Computed properties of Ag2HgSe4 (I41/a)

This crystal was modelled from Ag2CdO4 (I41/a; itself a constructed crystal) by replacing O by Se, then replacing Cd by Hg.

We optimised the atoms and lattice with plane-wave r2SCAN in our DFT code, keeping the symmetry. For comparison we relaxed it with the hybrid HSE06 (our DFT code), PBEsol (our DFT code) and rMS-RPBEl (VASP).

Computing times, on virtual CPUs of a shared AMD EPYC server
Method | k-points | One run
r2SCAN (our DFT code) | 6×6×6 | 90 s on 2 CPUs
PBEsol (our DFT code) | 6×6×6 | 1.7 min on 1 CPU
rMS-RPBEl (VASP) | 6×6×6 | not given
r2SCAN+SOC (our DFT code) | 6×6×6 | 74 s on 6 CPUs
HSE06 (our DFT code) | 6×6×6 | 83 s on 16 CPUs
HSE12 (our DFT code) | 6×6×6 | 95 s on 16 CPUs
One run is the wall time to compute the 14-atom cell from scratch, at fixed geometry with those k-points, plus any analysis of its bands, orbitals and charges, which differs between methods.

The cell's proportions changed by 32% as it relaxed. Spin-orbit coupling is left out of the properties listed below, though the crystal holds Hg. rMS-RPBEl is a regularised meta-GGA “made simple”, meant for molecules on metals. rMS-RPBEl typically makes a semiconductor's gap 0.8 eV too narrow.

Band gap (eV): r2SCAN gives 0.13, HSE06 gives 0.35, PBEsol gives 0.00, rMS-RPBEl gives 0.00
Formation energy (eV/atom): r2SCAN gives −0.033, HSE06 gives −0.042, PBEsol gives 0.012, rMS-RPBEl gives 0.088
Volume per atom (Å³): r2SCAN gives 23.67, HSE06 gives 24.59, PBEsol gives 22.31, rMS-RPBEl gives 25.30
Bulk modulus (GPa): PBEsol gives 45
Harmonic-mean electron mass (m_e): HSE06 gives 0.319
Harmonic-mean hole mass (m_e): HSE06 gives 0.49
Shear modulus (GPa): PBEsol gives 6

The machine-learned potential MACE-MPA-0 has no result, as it relaxes the parent to another structure.

At 0 K, r2SCAN finds a vibration that is very soft or unstable, though local-orbital optB88-vdW in the program CP2K finds no imaginary vibration at the zone centre.

Tetragonal, I41/a (No. 88, origin choice 1), with a = 6.495 Å, c = 15.709 Å
Se 16f (0.659, 0.101, 0.0298)
Ag 8c (0, 1/4, 0.1250)
Hg 4b (0, 0, 1/2)

Ag has 4 Se at 2.59 to 2.84 Å; Hg has 4 Se at 2.83 Å.